Relaxed structures from a DFT study of RuOF adsorbed on Ru(0001) precovered with 5.9 I per nm²

They can include metastable forms and reference structures, such as a clean host or a free molecule. Learned potentials proposed many of the starting structures, and made any amorphous part.

A slab (FI6ORu65), relaxed in rev-vdW-DF2 with the first 32 atoms held:
73
Lattice="10.8425 0 0 -5.4212 9.3898 0 0 0 22.5" pbc="T T F"
Ru 0 1.565 6
Ru 2.711 1.565 6
Ru 5.421 1.565 6
Ru 8.132 1.565 6
Ru -1.355 3.912 6
Ru 1.355 3.912 6
Ru 4.066 3.912 6
Ru 6.777 3.912 6
Ru -2.711 6.26 6
Ru 0 6.26 6
Ru 2.711 6.26 6
Ru 5.421 6.26 6
Ru -4.066 8.607 6
Ru -1.355 8.607 6
Ru 1.355 8.607 6
Ru 4.066 8.607 6
Ru 1.355 0.783 8.138
Ru 4.066 0.783 8.138
Ru 6.777 0.783 8.138
Ru 9.487 0.783 8.138
Ru 0 3.13 8.138
Ru 2.711 3.13 8.138
Ru 5.421 3.13 8.138
Ru 8.132 3.13 8.138
Ru -1.355 5.477 8.138
Ru 1.355 5.477 8.138
Ru 4.066 5.477 8.138
Ru 6.777 5.477 8.138
Ru -2.711 7.825 8.138
Ru 0 7.825 8.138
Ru 2.711 7.825 8.138
Ru 5.421 7.825 8.138
Ru -2.715 6.259 10.244
Ru 0.009 1.567 10.265
Ru 2.725 1.56 10.268
Ru 5.422 1.558 10.263
Ru 8.135 1.572 10.267
Ru -1.353 3.909 10.265
Ru 1.356 3.903 10.274
Ru 4.073 3.925 10.295
Ru 6.775 3.906 10.265
Ru 5.425 6.246 10.296
Ru 0.008 6.256 10.254
Ru 2.723 6.253 10.283
Ru -4.087 8.586 10.272
Ru -1.346 8.607 10.258
Ru 1.365 8.605 10.268
Ru 4.073 8.594 10.275
Ru 1.365 0.779 12.292
Ru 4.081 0.755 12.326
Ru 6.797 0.788 12.311
Ru 9.49 0.787 12.306
Ru 2.708 3.106 12.324
Ru 5.42 3.105 12.348
Ru 8.146 3.158 12.331
Ru -1.361 5.479 12.298
Ru 1.348 5.481 12.305
Ru -2.684 7.841 12.311
Ru -0.007 7.817 12.305
Ru 2.709 7.836 12.344
Ru -0.013 3.131 12.365
Ru 3.968 5.433 12.446
Ru 6.844 5.442 12.381
Ru 5.43 7.881 12.412
Ru 5.724 5.993 14.31
O 5.805 7.886 14.291
I 8.197 0.286 14.599
I 1.603 2.041 14.621
I -1.573 4.201 14.623
I -1.28 8.506 14.585
I 2.418 5.84 14.725
I 5.476 3.314 15.006
F 6.391 6.082 16.135

A slab (FI6ORu65), relaxed in rev-vdW-DF2 with the first 32 atoms held:
73
Lattice="10.8425 0 0 -5.4212 9.3898 0 0 0 22.5" pbc="T T F"
Ru 0 1.565 6
Ru 2.711 1.565 6
Ru 5.421 1.565 6
Ru 8.132 1.565 6
Ru -1.355 3.912 6
Ru 1.355 3.912 6
Ru 4.066 3.912 6
Ru 6.777 3.912 6
Ru -2.711 6.26 6
Ru 0 6.26 6
Ru 2.711 6.26 6
Ru 5.421 6.26 6
Ru -4.066 8.607 6
Ru -1.355 8.607 6
Ru 1.355 8.607 6
Ru 4.066 8.607 6
Ru 1.355 0.783 8.138
Ru 4.066 0.783 8.138
Ru 6.777 0.783 8.138
Ru 9.487 0.783 8.138
Ru 0 3.13 8.138
Ru 2.711 3.13 8.138
Ru 5.421 3.13 8.138
Ru 8.132 3.13 8.138
Ru -1.355 5.477 8.138
Ru 1.355 5.477 8.138
Ru 4.066 5.477 8.138
Ru 6.777 5.477 8.138
Ru -2.711 7.825 8.138
Ru 0 7.825 8.138
Ru 2.711 7.825 8.138
Ru 5.421 7.825 8.138
Ru 0.002 1.557 10.263
Ru 2.718 1.568 10.27
Ru 5.428 1.559 10.255
Ru 8.136 1.565 10.27
Ru -1.36 3.921 10.274
Ru 1.358 3.914 10.279
Ru 4.068 3.904 10.265
Ru 6.788 3.899 10.275
Ru 0.01 6.246 10.284
Ru -2.709 6.257 10.273
Ru 2.715 6.25 10.261
Ru 5.419 6.252 10.263
Ru -4.08 8.584 10.284
Ru -1.347 8.602 10.262
Ru 1.352 8.604 10.257
Ru 4.093 8.597 10.265
Ru 1.351 0.795 12.311
Ru 4.083 0.775 12.305
Ru 6.79 0.777 12.307
Ru 9.485 0.78 12.311
Ru 0 3.136 12.316
Ru 2.702 3.143 12.334
Ru 5.407 3.11 12.334
Ru 8.136 3.109 12.348
Ru 4.06 5.443 12.324
Ru -1.367 5.481 12.339
Ru 6.784 5.46 12.339
Ru -0.012 7.823 12.328
Ru 2.718 7.812 12.301
Ru -2.677 7.853 12.327
Ru 1.398 5.489 12.355
Ru 5.429 7.854 12.465
O 5.656 7.978 14.348
Ru 5.317 6.099 14.537
I 8.152 1.278 14.598
I 1.203 2.323 14.578
I -1.262 8.751 14.591
I -2.757 5.285 14.722
I 2.605 6.553 14.677
I 4.937 3.374 14.964
F 5.302 6.117 16.509

A slab (FI6ORu65), relaxed in rev-vdW-DF2 with the first 32 atoms held:
73
Lattice="10.8425 0 0 -5.4212 9.3898 0 0 0 22.5" pbc="T T F"
Ru 0 1.565 6
Ru 2.711 1.565 6
Ru 5.421 1.565 6
Ru 8.132 1.565 6
Ru -1.355 3.912 6
Ru 1.355 3.912 6
Ru 4.066 3.912 6
Ru 6.777 3.912 6
Ru -2.711 6.26 6
Ru 0 6.26 6
Ru 2.711 6.26 6
Ru 5.421 6.26 6
Ru -4.066 8.607 6
Ru -1.355 8.607 6
Ru 1.355 8.607 6
Ru 4.066 8.607 6
Ru 1.355 0.783 8.138
Ru 4.066 0.783 8.138
Ru 6.777 0.783 8.138
Ru 9.487 0.783 8.138
Ru 0 3.13 8.138
Ru 2.711 3.13 8.138
Ru 5.421 3.13 8.138
Ru 8.132 3.13 8.138
Ru -1.355 5.477 8.138
Ru 1.355 5.477 8.138
Ru 4.066 5.477 8.138
Ru 6.777 5.477 8.138
Ru -2.711 7.825 8.138
Ru 0 7.825 8.138
Ru 2.711 7.825 8.138
Ru 5.421 7.825 8.138
Ru -2.715 6.258 10.243
Ru 0.009 1.567 10.265
Ru 2.725 1.561 10.268
Ru 5.422 1.558 10.263
Ru 8.135 1.572 10.267
Ru -1.353 3.909 10.266
Ru 1.356 3.903 10.274
Ru 4.074 3.926 10.295
Ru 6.775 3.906 10.266
Ru 5.425 6.246 10.296
Ru 0.007 6.256 10.254
Ru 2.723 6.253 10.283
Ru -4.087 8.586 10.271
Ru -1.346 8.607 10.258
Ru 1.365 8.605 10.268
Ru 4.073 8.594 10.275
Ru 1.364 0.779 12.292
Ru 4.081 0.755 12.326
Ru 6.797 0.788 12.311
Ru 9.49 0.786 12.305
Ru 2.708 3.106 12.324
Ru 5.42 3.105 12.348
Ru 8.146 3.158 12.33
Ru -1.361 5.479 12.298
Ru 1.348 5.481 12.305
Ru -2.684 7.841 12.309
Ru -0.008 7.818 12.306
Ru 2.709 7.836 12.344
Ru -0.013 3.13 12.366
Ru 3.967 5.434 12.447
Ru 6.843 5.443 12.381
Ru 5.43 7.881 12.41
Ru 5.719 5.989 14.31
O 5.786 7.882 14.292
I 8.198 0.281 14.597
I 1.601 2.044 14.619
I -1.575 4.2 14.623
I -1.285 8.51 14.584
I 2.418 5.844 14.725
I 5.475 3.31 15.006
F 6.38 6.078 16.138

A slab (FI6ORu65), relaxed in rev-vdW-DF2 with the first 32 atoms held:
73
Lattice="10.8425 0 0 -5.4212 9.3898 0 0 0 22.5" pbc="T T F"
Ru 0 1.565 6
Ru 2.711 1.565 6
Ru 5.421 1.565 6
Ru 8.132 1.565 6
Ru -1.355 3.912 6
Ru 1.355 3.912 6
Ru 4.066 3.912 6
Ru 6.777 3.912 6
Ru -2.711 6.26 6
Ru 0 6.26 6
Ru 2.711 6.26 6
Ru 5.421 6.26 6
Ru -4.066 8.607 6
Ru -1.355 8.607 6
Ru 1.355 8.607 6
Ru 4.066 8.607 6
Ru 1.355 0.783 8.138
Ru 4.066 0.783 8.138
Ru 6.777 0.783 8.138
Ru 9.487 0.783 8.138
Ru 0 3.13 8.138
Ru 2.711 3.13 8.138
Ru 5.421 3.13 8.138
Ru 8.132 3.13 8.138
Ru -1.355 5.477 8.138
Ru 1.355 5.477 8.138
Ru 4.066 5.477 8.138
Ru 6.777 5.477 8.138
Ru -2.711 7.825 8.138
Ru 0 7.825 8.138
Ru 2.711 7.825 8.138
Ru 5.421 7.825 8.138
Ru 2.712 1.546 10.275
Ru 0.01 1.557 10.259
Ru 5.442 1.554 10.272
Ru 8.142 1.552 10.264
Ru -1.351 3.905 10.265
Ru 1.355 3.906 10.257
Ru 4.074 3.913 10.267
Ru 6.773 3.903 10.263
Ru -2.706 6.249 10.256
Ru 0.004 6.265 10.281
Ru 2.718 6.258 10.273
Ru 5.423 6.263 10.264
Ru -4.046 8.625 10.269
Ru -1.345 8.603 10.274
Ru 1.358 8.609 10.269
Ru 4.074 8.61 10.271
Ru 9.521 0.792 12.322
Ru 0.012 3.133 12.304
Ru 5.388 3.118 12.333
Ru 8.113 3.129 12.307
Ru 2.711 3.153 12.29
Ru -1.354 5.445 12.347
Ru 1.34 5.472 12.315
Ru 4.075 5.465 12.346
Ru 6.775 5.471 12.313
Ru 2.726 7.836 12.322
Ru 5.438 7.814 12.321
Ru 4.083 0.805 12.368
Ru 6.782 0.787 12.357
Ru -2.781 7.743 12.351
Ru 0.065 7.79 12.379
Ru 1.389 0.761 12.49
O 2.9 0.711 13.976
Ru -1.623 8.407 14.246
I -0.138 1.773 14.611
I 3.903 3.726 14.607
I 7.794 4.543 14.613
I 0.412 6.277 14.727
I 4.168 7.544 14.652
I 6.446 0.729 15.022
F -2.159 8.009 16.049

A slab (FI6ORu65), relaxed in rev-vdW-DF2 with the first 32 atoms held:
73
Lattice="10.8425 0 0 -5.4212 9.3898 0 0 0 22.5" pbc="T T F"
Ru 0 1.565 6
Ru 2.711 1.565 6
Ru 5.421 1.565 6
Ru 8.132 1.565 6
Ru -1.355 3.912 6
Ru 1.355 3.912 6
Ru 4.066 3.912 6
Ru 6.777 3.912 6
Ru -2.711 6.26 6
Ru 0 6.26 6
Ru 2.711 6.26 6
Ru 5.421 6.26 6
Ru -4.066 8.607 6
Ru -1.355 8.607 6
Ru 1.355 8.607 6
Ru 4.066 8.607 6
Ru 1.355 0.783 8.138
Ru 4.066 0.783 8.138
Ru 6.777 0.783 8.138
Ru 9.487 0.783 8.138
Ru 0 3.13 8.138
Ru 2.711 3.13 8.138
Ru 5.421 3.13 8.138
Ru 8.132 3.13 8.138
Ru -1.355 5.477 8.138
Ru 1.355 5.477 8.138
Ru 4.066 5.477 8.138
Ru 6.777 5.477 8.138
Ru -2.711 7.825 8.138
Ru 0 7.825 8.138
Ru 2.711 7.825 8.138
Ru 5.421 7.825 8.138
Ru 1.35 3.913 10.248
Ru 0.005 1.561 10.285
Ru 2.715 1.552 10.262
Ru 5.415 1.563 10.291
Ru 8.142 1.558 10.265
Ru -1.34 3.901 10.264
Ru 4.061 3.914 10.286
Ru 6.775 3.913 10.261
Ru 5.407 6.232 10.265
Ru -2.703 6.258 10.262
Ru 0.001 6.258 10.261
Ru 2.733 6.253 10.276
Ru -4.054 8.6 10.266
Ru -1.356 8.616 10.269
Ru 1.355 8.617 10.262
Ru 4.076 8.607 10.27
Ru 1.352 0.746 12.326
Ru 6.789 0.8 12.324
Ru 2.65 3.095 12.309
Ru 8.139 3.125 12.294
Ru -1.359 5.464 12.31
Ru 1.342 5.503 12.316
Ru 6.8 5.488 12.309
Ru -2.694 7.796 12.331
Ru 0.01 7.836 12.303
Ru 2.704 7.84 12.307
Ru 5.42 7.805 12.295
Ru 4.064 0.772 12.38
Ru 9.484 0.784 12.37
Ru 0.05 3.148 12.353
Ru 5.471 3.141 12.356
Ru 4.068 5.49 12.468
O 3.844 5.365 14.363
Ru 3.619 3.476 14.475
F 5.656 3.494 14.472
I 7.999 1.734 14.589
I -2.643 6.12 14.589
I 1.362 7.256 14.569
I -5.128 9.031 14.627
I 0.967 3.458 14.928
I 3.966 0.866 15.119
